Relaxed point defects in YTiSbO6 (Pna21)

Each is one defect in a periodic cell, named by the atoms that it adds and removes. Nearby atoms may have rearranged, and its site needn't be the most stable one. Unless it was free, the lattice is the bulk crystal's, which may come from another functional.

Ti in place of one O atom (O47Sb8Ti9Y8, charge -2), loosely relaxed in r2SCAN:
72
Lattice="0 5.2248 -7.3711 0 -5.2248 -7.3711 -10.9609 0 0" pbc="T T T"
O -7.84 0.027 -14.067
Y -5.843 0.108 -12.913
O -1.635 0.243 -12.944
O -2.279 -2.037 -11.533
O -7.402 -0.723 -11.541
O -10.886 -1.349 -11.39
O -5.121 -1.428 -11.315
Sb -9.363 0.055 -11.313
Ti -1.531 -0.246 -11.031
Sb -3.862 2.297 -11.023
Ti -6.922 -2.369 -10.888
O -0.372 1.221 -10.844
O -8.604 2.234 -10.79
O -8.795 -2.713 -10.654
O -5.724 1.344 -10.7
O -3.214 0.541 -10.548
Ti -6.842 2.848 -10.549
Y -10.616 -2.378 -9.272
O -1.401 -0.94 -9.256
O -9.45 -0.377 -9.329
Y -10.444 2.809 -9.344
O -3.858 -2.246 -9.147
O -6.758 -1.749 -9.081
Y -5 -0.274 -9.107
O -3.874 2.828 -9.124
O -6.69 3.68 -8.985
O -8.828 -3.263 -8.266
O -8.655 1.819 -8.211
O -3.148 -4.609 -7.834
O -0.367 -3.975 -7.766
O -3.329 0.554 -7.796
O -0.406 1.276 -7.831
O -5.604 -3.977 -7.688
Ti -9.385 -4.928 -7.579
Sb -1.628 -0.248 -7.453
Ti -9.554 0.301 -7.533
O -5.829 1.307 -7.538
Sb -1.511 4.911 -7.478
Sb -7.168 -2.645 -7.358
Ti -4.003 -2.857 -7.328
Ti -3.975 2.354 -7.252
Sb -7.231 2.764 -7.153
O -10.883 -1.208 -7.123
O -5.186 -1.404 -7.027
O -2.32 3.186 -6.954
O -10.725 4.026 -7.032
O -2.42 -1.96 -6.875
O -5.025 3.849 -6.939
O -8.383 -0.792 -6.645
O -9.751 1.351 -5.852
O -9.629 -3.36 -5.816
Y -0.825 -2.924 -5.637
O -1.594 0.332 -5.555
Y -0.66 2.432 -5.591
O -4.247 -3.518 -5.475
O -4.119 1.638 -5.461
Y -5.694 0.087 -5.438
Ti -9.033 -1.888 -5.022
O -7.209 1.631 -5.033
O -7.232 -1.307 -4.592
O -2.267 -1.995 -4.153
O -10.687 -1.432 -4.235
Sb -9.094 0.781 -4.089
O -5.01 -1.367 -3.779
Ti -1.436 -0.247 -3.708
Sb -3.868 2.31 -3.633
O -0.145 1.164 -3.492
O -5.541 1.314 -3.193
O -2.976 0.616 -3.142
O -1.222 -0.99 -1.928
O -9.261 -0.559 -1.775
Y -4.781 -0.28 -1.717

Ti in place of one O atom (O47Sb8Ti9Y8, charge -4), loosely relaxed in r2SCAN:
72
Lattice="0 5.2248 -7.3711 0 -5.2248 -7.3711 -10.9609 0 0" pbc="T T T"
O -7.774 0.153 -14.091
Y -5.401 0.149 -12.908
O -1.658 0.36 -12.896
Ti -8.122 1.169 -12.501
O -7.169 -0.434 -11.723
O -2.35 -2.019 -11.566
O -5.02 -1.392 -11.32
O -0.101 -1.42 -11.333
Ti -6.963 -2.218 -11.09
Sb -9.518 -0.311 -11.03
Ti -1.644 -0.247 -11.043
Sb -3.858 2.422 -11.012
O -8.803 -2.191 -10.844
O -0.305 1.135 -10.82
O -5.557 1.438 -10.689
O -8.477 2.056 -10.731
O -3.195 0.63 -10.541
Y -10.443 2.663 -9.337
Y -10.709 -2.431 -9.211
O -3.82 -2.272 -9.178
O -6.685 -1.693 -9.218
O -1.423 -0.9 -9.225
Y -4.983 -0.232 -9.17
O -6.651 3.635 -9.179
O -9.617 -0.426 -9.135
O -3.8 2.989 -9.146
O -8.84 -3.336 -8.448
O -8.789 1.824 -8.059
O -3.177 -4.647 -7.779
O -0.392 -3.996 -7.768
O -3.285 0.58 -7.826
O -5.564 -3.905 -7.658
O -0.415 1.315 -7.704
O -5.773 1.39 -7.657
Ti -9.436 -4.871 -7.578
Ti -3.94 -2.818 -7.359
Sb -7.121 -2.45 -7.438
Sb -1.581 -0.231 -7.41
Sb -1.52 4.892 -7.378
Ti -9.409 0.233 -7.305
Ti -3.971 2.344 -7.284
Sb -7.201 2.876 -7.338
O -5.192 -1.389 -7.068
O -10.82 -1.225 -7.062
O -7.79 -0.483 -7
O -5.04 3.846 -7.013
O -2.328 -1.967 -6.87
O -10.729 4.064 -6.862
O -2.321 3.173 -6.848
O -9.674 -3.572 -5.921
Y -5.924 0.177 -5.566
O -9.748 0.946 -5.598
O -4.052 -3.395 -5.492
Y -0.625 -2.789 -5.519
O -1.62 0.295 -5.494
O -4.165 1.606 -5.503
Y -0.582 2.307 -5.529
O -7.072 2.015 -5.284
O -7.612 -0.821 -4.442
O -2.175 -2.01 -4.071
O -5.065 -1.293 -3.996
O -10.618 -1.235 -3.985
Sb -9.206 0.254 -3.745
Sb -3.916 2.253 -3.666
Ti -1.435 -0.24 -3.585
Ti -6.878 -2.268 -3.53
O -0.364 1.246 -3.359
O -5.653 1.359 -3.26
O -3.089 0.562 -3.111
O -1.205 -1.016 -1.816
Y -4.884 -0.232 -1.757
O -9.263 -0.721 -1.667

Ti in place of one O atom (O47Sb8Ti9Y8, charge +3, atomic moments summing to 0.9 μB), loosely relaxed in r2SCAN:
72
Lattice="0 5.2248 -7.3711 0 -5.2248 -7.3711 -10.9609 0 0" pbc="T T T"
Y -6.094 0.091 -12.885
O -1.699 0.391 -12.853
O -9.673 0.887 -12.9
O -2.27 -2.065 -11.598
O -7.759 -0.647 -11.491
O -10.68 -1.356 -11.372
O -5.176 -1.354 -11.396
Sb -3.973 2.155 -11.313
Sb -9.485 0.171 -11.09
Ti -7.085 -2.369 -10.977
Ti -1.619 -0.337 -11.015
O -0.276 1.158 -10.735
O -5.855 1.329 -10.737
O -8.704 1.935 -10.559
O -3.134 0.46 -10.431
O -3.875 -2.289 -9.272
O -3.933 2.76 -9.312
O -6.743 3.516 -9.281
Y -10.419 -2.46 -9.193
O -6.715 -1.735 -9.175
O -1.274 -1.083 -9.248
O -9.396 -0.391 -9.195
Y -5.029 -0.206 -9.214
Y -10.468 2.797 -9.18
O -3.239 -4.63 -7.824
O -8.684 -3.288 -7.824
O -8.709 1.962 -7.848
O -3.26 0.447 -7.688
O -5.823 1.281 -7.68
O -0.268 1.269 -7.684
O -0.328 -3.963 -7.646
O -5.662 -3.901 -7.607
Ti -3.904 -2.884 -7.577
Sb -1.429 -0.273 -7.524
Ti -3.909 2.326 -7.463
Sb -7.016 2.829 -7.457
Sb -6.999 -2.432 -7.381
Ti -9.386 -5.002 -7.315
Ti -9.345 0.22 -7.346
Sb -1.549 4.961 -7.33
O -10.72 -1.259 -7.06
O -5.219 3.761 -7.113
O -5.136 -1.409 -6.965
O -10.77 3.986 -7.026
O -7.822 -0.711 -6.888
O -2.396 3.205 -6.903
O -7.8 4.57 -6.911
O -2.445 -1.906 -6.807
Ti -3.497 -0.573 -5.555
O -1.663 0.307 -5.582
O -4.22 1.431 -5.572
O -6.985 -3.013 -5.51
Y -0.472 -2.86 -5.491
Y -6.265 0.267 -5.493
O -9.642 0.853 -5.537
Y -0.471 2.331 -5.515
O -7.057 2.354 -5.519
O -2.325 -1.805 -4.269
O -4.948 -1.176 -4.18
O -7.765 -0.719 -4.139
O -10.695 -1.313 -3.946
Sb -3.973 2.332 -3.827
Sb -9.413 0.185 -3.71
Ti -7.156 -2.492 -3.618
Ti -1.474 -0.276 -3.474
O -0.205 1.185 -3.383
O -5.72 1.393 -3.369
O -3.126 0.605 -3.298
O -8.592 1.913 -3.181
Y -4.944 -0.315 -1.926
O -1.345 -0.98 -1.793
O -9.418 -0.375 -1.81

Ti in place of one O atom (O47Sb8Ti9Y8, charge +5, atomic moments summing to 0.7 μB), loosely relaxed in r2SCAN:
72
Lattice="0 5.2248 -7.3711 0 -5.2248 -7.3711 -10.9609 0 0" pbc="T T T"
Y -6.107 0.063 -12.886
O -1.72 0.401 -12.856
O -9.661 0.869 -12.899
O -2.284 -2.072 -11.62
O -7.741 -0.639 -11.463
O -5.174 -1.37 -11.394
O -10.709 -1.35 -11.379
Ti -1.597 -0.351 -11.051
Sb -9.483 0.159 -11.091
Sb -3.907 2.236 -11.103
Ti -7.093 -2.375 -10.972
O -5.722 1.376 -10.814
O -0.276 1.146 -10.741
O -8.693 1.92 -10.548
O -3.127 0.528 -10.444
O -3.869 -2.286 -9.284
O -1.324 -1.102 -9.278
O -3.899 2.886 -9.253
O -6.705 3.487 -9.306
Y -10.433 -2.469 -9.189
O -6.701 -1.757 -9.166
O -9.417 -0.401 -9.195
Y -5.045 -0.227 -9.208
Y -10.467 2.787 -9.175
O -3.233 -4.61 -7.82
O -8.698 -3.293 -7.826
O -8.716 1.951 -7.846
O -3.261 0.466 -7.696
O -5.818 1.289 -7.692
O -0.28 1.265 -7.673
O -0.334 -3.971 -7.646
O -5.643 -3.875 -7.59
Ti -3.905 -2.88 -7.61
Sb -1.442 -0.273 -7.572
Sb -7.029 2.83 -7.473
Sb -7.023 -2.44 -7.375
Ti -9.362 0.216 -7.355
Ti -3.92 2.344 -7.413
Ti -9.39 -5.011 -7.321
Sb -1.55 4.957 -7.323
O -10.763 -1.261 -7.07
O -5.221 3.757 -7.092
O -10.776 3.981 -7.027
O -5.098 -1.383 -6.928
O -7.833 -0.719 -6.897
O -2.405 3.2 -6.881
O -7.79 4.571 -6.933
O -2.508 -1.87 -6.778
O -1.703 0.27 -5.581
O -4.202 1.349 -5.571
O -6.99 -3.022 -5.508
Y -0.435 -2.88 -5.505
Ti -3.457 -0.533 -5.548
Y -6.334 0.282 -5.523
O -9.646 0.83 -5.532
Y -0.45 2.33 -5.522
O -7.05 2.364 -5.525
O -2.335 -1.826 -4.297
O -4.847 -1.172 -4.283
O -7.762 -0.741 -4.142
O -10.714 -1.313 -3.944
Sb -3.975 2.322 -3.819
Sb -9.414 0.176 -3.704
Ti -7.185 -2.486 -3.642
Ti -1.447 -0.272 -3.435
O -0.22 1.18 -3.383
O -5.717 1.37 -3.388
O -3.129 0.582 -3.32
O -8.6 1.906 -3.189
Y -4.984 -0.259 -1.877
O -1.359 -0.997 -1.785
O -9.416 -0.39 -1.816

Ti in place of one O atom (O47Sb8Ti9Y8, charge -3, atomic moments summing to 0.8 μB), loosely relaxed in r2SCAN:
72
Lattice="0 5.2248 -7.3711 0 -5.2248 -7.3711 -10.9609 0 0" pbc="T T T"
O -7.764 0.153 -14.081
Y -5.36 0.098 -12.947
O -1.659 0.366 -12.892
Ti -8.105 1.177 -12.498
O -7.149 -0.438 -11.755
O -2.349 -2.012 -11.575
O -5.025 -1.393 -11.321
O -0.097 -1.415 -11.337
Ti -6.964 -2.223 -11.089
Sb -9.525 -0.297 -11.027
Ti -1.649 -0.247 -11.039
Sb -3.867 2.42 -11.032
O -8.794 -2.185 -10.843
O -0.292 1.131 -10.813
O -5.613 1.465 -10.732
O -8.429 2.046 -10.724
O -3.224 0.623 -10.561
Y -10.461 2.677 -9.317
Y -10.702 -2.436 -9.208
O -3.826 -2.269 -9.185
O -6.698 -1.706 -9.206
O -1.423 -0.905 -9.227
Y -4.995 -0.23 -9.173
O -3.826 2.969 -9.163
O -6.685 3.734 -9.159
O -9.615 -0.429 -9.135
O -8.809 -3.308 -8.405
O -8.788 1.824 -8.053
O -3.176 -4.636 -7.766
O -0.372 -3.995 -7.759
O -3.286 0.573 -7.839
O -5.573 -3.899 -7.67
O -0.415 1.309 -7.704
O -5.788 1.389 -7.67
Ti -9.425 -4.88 -7.566
Ti -3.939 -2.804 -7.371
Sb -7.122 -2.453 -7.439
Sb -1.58 -0.237 -7.41
Sb -1.514 4.901 -7.374
Ti -9.414 0.224 -7.309
Ti -3.954 2.329 -7.298
Sb -7.209 2.851 -7.292
O -5.191 -1.38 -7.075
O -10.819 -1.233 -7.062
O -7.797 -0.511 -7.007
O -5.034 3.832 -7.041
O -2.333 -1.97 -6.867
O -2.322 3.177 -6.859
O -10.722 4.062 -6.868
O -9.67 -3.617 -5.884
Y -5.922 0.166 -5.564
O -9.744 0.939 -5.604
O -4.089 -3.39 -5.503
Y -0.624 -2.786 -5.513
O -1.619 0.291 -5.495
O -4.17 1.61 -5.514
Y -0.579 2.304 -5.532
O -7.089 2.009 -5.297
O -7.61 -0.863 -4.443
O -2.179 -2.013 -4.073
O -5.076 -1.287 -3.978
O -10.613 -1.245 -3.981
Sb -9.209 0.247 -3.756
Sb -3.913 2.256 -3.676
Ti -1.432 -0.239 -3.589
Ti -6.866 -2.22 -3.41
O -0.348 1.241 -3.363
O -5.658 1.366 -3.278
O -3.082 0.571 -3.116
O -1.217 -1.008 -1.814
Y -4.85 -0.209 -1.761
O -9.272 -0.702 -1.664

Ti in place of one Sb atom (O48Sb7Ti9Y8, charge -1), loosely relaxed in r2SCAN:
72
Lattice="0 5.2248 -7.3711 0 -5.2248 -7.3711 -10.9609 0 0" pbc="T T T"
Y -5.995 0.192 -12.923
O -1.576 0.343 -12.891
O -9.676 0.92 -12.916
O -2.247 -1.999 -11.526
O -7.729 -0.608 -11.531
O -10.659 -1.294 -11.362
O -5.177 -1.317 -11.36
Sb -9.429 0.237 -11.102
Sb -3.956 2.377 -11.112
Ti -7.074 -2.363 -11.049
Ti -1.595 -0.253 -11.019
O -0.231 1.209 -10.753
O -5.704 1.403 -10.753
O -3.138 0.644 -10.566
O -8.633 1.977 -10.565
Y -10.472 -2.391 -9.189
O -3.897 -2.251 -9.204
O -6.773 -1.683 -9.222
O -1.296 -0.923 -9.234
O -9.39 -0.345 -9.208
Y -4.998 -0.218 -9.188
Y -10.452 2.842 -9.202
O -3.904 2.962 -9.219
O -6.78 3.484 -9.221
O -3.234 -4.605 -7.857
O -8.72 -3.227 -7.84
O -3.241 0.614 -7.843
O -8.677 1.978 -7.841
O -5.78 -3.902 -7.688
O -0.328 -3.924 -7.684
O -0.301 1.3 -7.682
O -5.777 1.356 -7.666
Sb -7.016 -2.375 -7.409
Sb -1.546 -0.226 -7.418
Ti -7.014 2.802 -7.426
Sb -1.534 4.987 -7.42
Ti -9.318 -4.998 -7.325
Ti -3.893 -2.872 -7.338
Ti -9.355 0.291 -7.345
Ti -3.954 2.4 -7.328
O -5.252 -1.4 -7.061
O -10.751 -1.201 -7.071
O -5.218 3.833 -7.079
O -10.725 4.011 -7.074
O -2.351 -1.969 -6.877
O -7.82 -0.632 -6.88
O -2.339 3.254 -6.885
O -7.798 4.598 -6.903
O -4.187 -3.551 -5.551
O -7.052 -2.969 -5.525
Y -0.488 -2.839 -5.537
Y -5.988 0.264 -5.531
O -1.576 0.354 -5.518
O -9.665 0.941 -5.545
O -4.185 1.69 -5.536
O -7.047 2.31 -5.509
Y -0.501 2.394 -5.523
O -2.248 -1.999 -4.169
O -7.722 -0.605 -4.159
O -10.656 -1.292 -4.003
O -5.182 -1.313 -4.002
Sb -9.428 0.239 -3.732
Sb -3.952 2.377 -3.719
Ti -7.064 -2.349 -3.612
Ti -1.598 -0.257 -3.649
O -0.231 1.207 -3.384
O -5.704 1.4 -3.373
O -3.138 0.639 -3.187
O -8.626 1.976 -3.191
O -1.287 -0.932 -1.867
O -9.377 -0.348 -1.845
Y -5.034 -0.259 -1.814

Sb in place of one O atom (O47Sb9Ti8Y8, charge +1), loosely relaxed in r2SCAN:
72
Lattice="0 5.2248 -7.3711 0 -5.2248 -7.3711 -10.9609 0 0" pbc="T T T"
Y -6.028 0.2 -12.885
O -1.69 0.366 -12.861
O -9.755 0.949 -12.883
O -2.282 -2.022 -11.517
O -7.771 -0.557 -11.514
O -10.724 -1.273 -11.367
O -5.233 -1.313 -11.335
Sb -9.493 0.272 -11.084
Ti -1.596 -0.302 -11.037
Sb -3.952 2.236 -11.017
Ti -7.161 -2.258 -10.93
O -0.322 1.206 -10.724
O -5.767 1.345 -10.703
O -8.702 2.023 -10.58
O -3.178 0.547 -10.46
O -6.862 3.641 -9.272
Y -10.469 -2.422 -9.191
O -3.942 -2.332 -9.202
O -6.821 -1.643 -9.162
O -1.336 -1.013 -9.249
O -9.439 -0.344 -9.208
Y -10.491 2.846 -9.192
O -3.876 2.948 -9.186
Y -5.035 -0.264 -9.133
O -3.261 -4.679 -7.894
O -8.729 1.997 -7.899
O -8.73 -3.227 -7.801
O -5.791 1.413 -7.798
O -5.82 -3.916 -7.663
O -3.305 0.538 -7.712
O -0.346 1.304 -7.724
O -0.385 -3.929 -7.65
Sb -1.497 -0.249 -7.502
Ti -3.952 -3.009 -7.383
Sb -7.046 -2.365 -7.361
Sb -7.057 2.855 -7.449
Sb -1.556 4.963 -7.361
Ti -9.395 -4.98 -7.306
Ti -9.435 0.299 -7.336
Ti -3.974 2.401 -7.337
O -5.232 -1.478 -7.083
O -10.779 -1.229 -7.069
O -5.302 3.842 -7.08
O -10.794 3.999 -6.997
O -2.486 -1.909 -6.865
O -2.384 3.25 -6.864
O -7.903 -0.644 -6.804
O -7.843 4.563 -6.83
O -1.658 0.314 -5.572
O -9.743 0.98 -5.627
O -4.184 1.785 -5.553
O -4.23 -3.57 -5.52
O -7.101 -2.93 -5.481
Y -0.565 -2.849 -5.511
Y -3.833 -0.434 -5.545
O -7.174 2.252 -5.516
Y -0.541 2.373 -5.51
Sb -6.611 0.287 -5.168
O -2.435 -1.933 -4.241
O -10.867 -1.326 -3.96
O -5.182 -1.435 -3.94
Sb -9.356 0.186 -3.74
Sb -4.001 2.392 -3.721
Ti -7.025 -2.448 -3.611
Ti -1.451 -0.266 -3.531
O -3.278 0.559 -3.375
O -0.244 1.197 -3.378
O -5.811 1.422 -3.352
O -8.681 2.093 -3.152
Y -5.009 -0.248 -1.855
O -1.353 -0.948 -1.816
O -9.496 -0.352 -1.692

Sb in place of one O atom (O47Sb9Ti8Y8, charge +3), loosely relaxed in r2SCAN:
72
Lattice="0 5.2248 -7.3711 0 -5.2248 -7.3711 -10.9609 0 0" pbc="T T T"
Y -6.012 0.165 -12.886
O -1.685 0.365 -12.863
O -9.733 0.95 -12.895
O -2.298 -2.05 -11.542
O -7.757 -0.564 -11.505
O -10.725 -1.288 -11.372
O -5.216 -1.309 -11.32
Sb -9.488 0.249 -11.101
Ti -1.589 -0.324 -11.045
Sb -3.928 2.218 -11.006
Ti -7 2.658 -10.975
Ti -7.136 -2.256 -10.864
O -0.298 1.198 -10.737
O -5.767 1.294 -10.669
O -8.656 2 -10.563
O -3.162 0.538 -10.447
O -1.348 -1.018 -9.256
O -6.868 3.633 -9.321
Y -10.461 -2.42 -9.214
O -3.935 -2.336 -9.177
O -9.435 -0.336 -9.215
Y -10.517 2.849 -9.203
O -6.827 -1.615 -9.125
Y -4.998 -0.285 -9.118
O -3.971 2.847 -9.145
O -3.277 -4.687 -7.876
O -8.792 2.035 -7.882
O -8.74 -3.196 -7.799
O -0.377 -3.92 -7.657
O -3.329 0.547 -7.665
O -0.362 1.302 -7.713
O -5.805 -3.894 -7.648
O -6.011 1.298 -7.605
Sb -1.516 -0.256 -7.507
Sb -7.142 2.961 -7.501
Ti -3.957 -3.022 -7.379
Ti -9.483 0.296 -7.355
Sb -1.556 4.981 -7.357
Ti -9.438 -4.933 -7.335
Sb -7.052 -2.369 -7.337
Ti -3.938 2.421 -7.309
O -10.785 -1.219 -7.08
O -5.329 3.809 -7.113
O -5.259 -1.428 -7.036
O -10.803 4.008 -7.027
O -7.847 4.661 -6.87
O -2.49 -1.912 -6.847
O -7.925 -0.634 -6.794
O -2.409 3.246 -6.845
Sb -6.52 0.556 -5.667
O -1.647 0.306 -5.552
O -9.723 0.93 -5.602
O -7.229 2.381 -5.555
O -4.228 -3.558 -5.498
O -7.091 -2.936 -5.452
Y -0.544 -2.842 -5.505
Y -3.763 -0.515 -5.468
O -4.346 1.691 -5.536
Y -0.493 2.359 -5.509
O -2.39 -1.941 -4.183
O -10.783 -1.297 -3.959
O -5.169 -1.462 -3.927
Sb -9.23 0.134 -3.761
Sb -4.012 2.378 -3.706
Ti -1.393 -0.222 -3.518
O -3.238 0.561 -3.362
O -0.169 1.177 -3.391
O -5.813 1.462 -3.323
O -8.644 2.043 -3.164
Y -5.024 -0.23 -1.894
O -1.38 -0.941 -1.817
O -9.486 -0.32 -1.756

Sb in place of one O atom (O47Sb9Ti8Y8, charge +5), loosely relaxed in r2SCAN:
72
Lattice="0 5.2248 -7.3711 0 -5.2248 -7.3711 -10.9609 0 0" pbc="T T T"
O -1.614 0.368 -12.965
Sb -3.479 -0.386 -12.887
Y -6.342 0.232 -12.894
O -9.664 0.902 -12.908
O -2.474 -1.76 -11.645
O -7.764 -0.666 -11.481
O -5.182 -1.356 -11.398
O -10.733 -1.234 -11.345
Sb -9.403 0.261 -11.086
Ti -7.112 -2.421 -11.024
O -5.585 1.437 -10.912
Sb -3.901 2.511 -10.909
Ti -1.387 -0.207 -10.803
O -3.109 0.692 -10.75
O -0.225 1.26 -10.741
O -8.59 1.984 -10.579
O -3.84 -2.153 -9.278
Y -5.088 -0.194 -9.296
Y -10.399 -2.38 -9.194
O -6.737 -1.719 -9.24
O -1.322 -0.962 -9.184
O -9.415 -0.316 -9.209
Y -10.432 2.848 -9.204
O -6.75 3.499 -9.221
O -3.867 3.054 -9.098
O -3.223 0.625 -7.947
O -8.674 -3.23 -7.837
O -8.734 1.998 -7.85
O -3.221 -4.541 -7.714
O -0.26 -3.875 -7.703
O -5.743 1.343 -7.705
O -0.357 1.333 -7.68
O -5.667 -3.83 -7.554
Ti -3.884 -2.699 -7.571
Sb -1.437 5.046 -7.605
Ti -9.368 -4.938 -7.371
Sb -7.006 -2.332 -7.414
Sb -1.534 -0.205 -7.361
Sb -7.05 2.826 -7.405
Ti -9.364 0.266 -7.328
Ti -3.982 2.224 -7.348
O -5.199 -1.379 -7.072
O -10.751 -1.173 -7.061
O -10.771 4.032 -7.111
O -5.309 3.833 -7.015
O -2.368 -1.956 -6.87
O -7.787 -0.592 -6.905
O -7.873 4.555 -6.907
O -2.54 3.502 -6.805
O -9.675 0.949 -5.551
O -4.166 1.661 -5.553
Y -0.434 2.414 -5.557
O -7.047 -2.877 -5.523
Y -0.434 -2.794 -5.54
Y -5.997 0.203 -5.517
O -1.648 0.436 -5.514
O -7.062 2.241 -5.514
O -2.289 -1.984 -4.255
O -7.73 -0.586 -4.148
O -10.696 -1.256 -4.017
O -5.149 -1.291 -3.984
Ti -1.57 -0.198 -3.703
Sb -9.451 0.248 -3.745
Sb -4.005 2.286 -3.724
Ti -7.09 -2.279 -3.65
O -0.27 1.245 -3.397
O -5.726 1.372 -3.344
O -8.663 1.983 -3.193
O -3.119 0.676 -3.097
O -1.335 -0.993 -1.946
O -9.411 -0.313 -1.848
Y -5.066 -0.209 -1.744

Sb in place of one O atom (O47Sb9Ti8Y8, charge +7), loosely relaxed in r2SCAN:
72
Lattice="0 5.2248 -7.3711 0 -5.2248 -7.3711 -10.9609 0 0" pbc="T T T"
Y -6.019 0.235 -12.916
O -1.696 0.401 -12.871
O -9.738 1.018 -12.922
O -2.386 -2.005 -11.581
O -7.812 -0.555 -11.543
O -10.758 -1.256 -11.39
O -5.347 -1.345 -11.366
Sb -9.535 0.282 -11.16
Ti -1.632 -0.272 -11.06
Sb -3.948 2.214 -11.041
Ti -7.202 -2.187 -10.893
O -5.77 1.467 -10.759
O -0.312 1.233 -10.736
O -3.218 0.545 -10.47
O -8.708 1.99 -10.536
O -1.304 -0.938 -9.273
O -9.355 -0.396 -9.271
O -4.027 2.986 -9.252
O -6.86 3.559 -9.291
Y -10.548 -2.405 -9.204
O -4.026 -2.328 -9.245
O -6.888 -1.651 -9.159
Y -5.074 -0.233 -9.149
Y -10.543 2.819 -9.15
O -3.297 -4.666 -7.903
O -8.739 -3.197 -7.837
O -8.809 1.971 -7.78
O -5.795 -3.86 -7.668
O -0.362 -3.919 -7.69
O -3.282 0.596 -7.723
Ti -9.36 0.188 -7.587
O -5.917 1.295 -7.601
O -0.184 1.273 -7.582
Ti -3.936 -2.996 -7.467
Sb -1.467 -0.208 -7.521
Sb -7.114 2.872 -7.468
Ti -4 2.419 -7.404
Sb -1.581 5.012 -7.366
Ti -9.405 -4.915 -7.254
Sb -7.049 -2.35 -7.331
O -5.286 -1.351 -7.068
O -10.69 -1.164 -7.067
O -5.34 3.795 -7.077
O -10.83 4.038 -7.025
O -2.414 -1.911 -6.942
O -2.447 3.241 -6.9
O -7.872 4.577 -6.842
O -7.771 -0.491 -6.74
Y -3.7 -0.572 -5.618
O -1.624 0.327 -5.573
O -4.506 1.554 -5.551
O -4.231 -3.384 -5.541
O -7.163 -2.97 -5.496
Y -0.542 -2.796 -5.54
O -7.336 2.188 -5.526
Y -0.666 2.482 -5.527
Sb -6.466 0.473 -5.326
O -5.449 -1.046 -4.251
O -2.413 -1.89 -4.187
O -7.878 -0.502 -4.231
O -10.718 -1.217 -3.983
Sb -4.084 2.392 -3.766
Ti -7.166 -2.412 -3.666
Ti -1.572 -0.221 -3.508
Sb -9.485 0.212 -3.464
O -0.233 1.238 -3.491
O -5.94 1.404 -3.46
O -3.27 0.597 -3.369
O -8.745 1.988 -3.244
Y -5.145 -0.192 -1.873
O -1.36 -0.901 -1.842
O -9.404 -0.433 -1.711

Sb in place of one O atom (O47Sb9Ti8Y8, charge -1), loosely relaxed in r2SCAN:
72
Lattice="0 5.2248 -7.3711 0 -5.2248 -7.3711 -10.9609 0 0" pbc="T T T"
Y -5.931 0.185 -12.918
O -1.636 0.341 -12.867
O -9.706 0.788 -12.873
O -7.701 -0.55 -11.572
O -2.274 -2.018 -11.528
O -5.109 -1.314 -11.446
O -10.715 -1.322 -11.35
Ti -7.082 -2.309 -11.084
Sb -3.871 2.352 -11.111
Ti -1.573 -0.303 -11.021
Sb -9.441 0.143 -11.024
O -0.23 1.162 -10.756
O -5.649 1.342 -10.768
Ti -6.857 2.822 -10.724
O -3.113 0.631 -10.556
O -8.647 1.962 -10.589
O -8.635 -2.918 -10.496
O -6.643 -1.507 -9.376
Y -10.532 -2.409 -9.164
O -3.893 -2.281 -9.225
O -1.349 -0.941 -9.227
O -9.393 -0.393 -9.177
Y -4.858 -0.195 -9.22
Y -10.582 2.814 -9.226
O -3.908 2.921 -9.207
O -6.756 3.679 -9.124
O -8.846 -3.398 -7.928
O -8.724 2.081 -7.924
O -3.231 -4.611 -7.824
O -3.224 0.619 -7.835
O -5.693 -3.909 -7.717
Sb -6.941 -2.323 -7.686
O -0.396 1.325 -7.726
O -5.776 1.367 -7.729
O -0.34 -3.974 -7.648
Ti -9.411 -5.107 -7.441
Ti -3.906 -2.845 -7.353
Sb -1.53 -0.238 -7.405
Sb -7.038 2.857 -7.354
Sb -1.564 4.971 -7.387
Ti -9.375 0.365 -7.311
Ti -3.919 2.348 -7.328
O -5.136 -1.35 -7.103
O -10.762 -1.189 -7.073
O -5.24 3.808 -7.033
O -10.827 3.963 -7.026
O -2.329 -1.989 -6.88
O -7.764 -0.298 -6.912
O -2.408 3.26 -6.847
O -7.779 4.595 -6.821
Y -5.933 0.188 -5.558
O -9.776 1.053 -5.634
O -4.197 1.647 -5.556
O -4.249 -3.518 -5.549
Y -0.594 -2.84 -5.516
Sb -8.494 -2.603 -5.496
O -1.623 0.351 -5.52
O -7.081 2.202 -5.517
Y -0.566 2.38 -5.526
O -7.52 -0.985 -4.342
O -2.237 -2.019 -4.172
O -5.14 -1.394 -3.96
O -10.813 -1.281 -3.953
Sb -9.377 0.289 -3.751
Sb -3.969 2.338 -3.741
Ti -1.503 -0.229 -3.64
O -5.746 1.389 -3.375
O -0.302 1.242 -3.343
O -3.18 0.614 -3.202
O -1.366 -0.935 -1.835
Y -4.878 -0.2 -1.825
O -9.376 -0.579 -1.731
